Relaxed structures: Fm-3m Pt(100) on Fm-3m SrS(100)

9 cells of Pt(100) on 4 of SrS(100), with [01-1] along [011]; the film is strained by +2.1% and +2.1% in the plane and −3.5% along its normal. The learned potential PET-MAD placed the film on the substrate, for up to three pairs of terminations. DFT then relaxed up to 6 Å on each side of the interface, with the rest of the substrate held and the rest of the film rigid, and the same atoms of each slab alone.

The strained slab of Fm-3m Pt(100) alone (Pt54), relaxed in r2SCAN+rVV10:
54
Lattice="8.5205 0 0 0 8.5205 0 0 0 22.4" pbc="T T F"
Pt 1.423 0.008 6.527
Pt 4.263 0.008 6.527
Pt 7.103 0.008 6.527
Pt 1.423 2.848 6.526
Pt 4.263 2.848 6.527
Pt 7.103 2.848 6.526
Pt 1.423 5.688 6.526
Pt 4.263 5.689 6.527
Pt 7.103 5.688 6.526
Pt 0.003 1.428 8.384
Pt 2.843 1.428 8.385
Pt 5.683 1.428 8.385
Pt 0.003 4.268 8.384
Pt 2.843 4.268 8.384
Pt 5.683 4.268 8.384
Pt 0.003 7.108 8.384
Pt 2.843 7.108 8.385
Pt 5.683 7.108 8.385
Pt 1.422 0.008 10.268
Pt 4.262 0.008 10.268
Pt 7.102 0.008 10.268
Pt 1.422 2.848 10.268
Pt 4.262 2.848 10.268
Pt 7.102 2.848 10.268
Pt 1.422 5.688 10.268
Pt 4.262 5.688 10.268
Pt 7.102 5.688 10.268
Pt 0.002 1.427 12.146
Pt 2.842 1.427 12.146
Pt 5.682 1.427 12.146
Pt 0.002 4.268 12.146
Pt 2.842 4.268 12.146
Pt 5.682 4.268 12.146
Pt 0.002 7.108 12.146
Pt 2.842 7.108 12.146
Pt 5.682 7.108 12.146
Pt 1.424 0.007 14.04
Pt 4.264 0.007 14.04
Pt 7.104 0.007 14.04
Pt 1.424 2.847 14.04
Pt 4.264 2.847 14.04
Pt 7.104 2.847 14.04
Pt 1.424 5.687 14.04
Pt 4.264 5.687 14.04
Pt 7.104 5.687 14.04
Pt 0.005 1.429 15.887
Pt 2.845 1.429 15.887
Pt 5.685 1.429 15.887
Pt 0.005 4.269 15.887
Pt 2.845 4.269 15.887
Pt 5.685 4.269 15.887
Pt 0.005 7.109 15.887
Pt 2.845 7.109 15.887
Pt 5.685 7.109 15.887
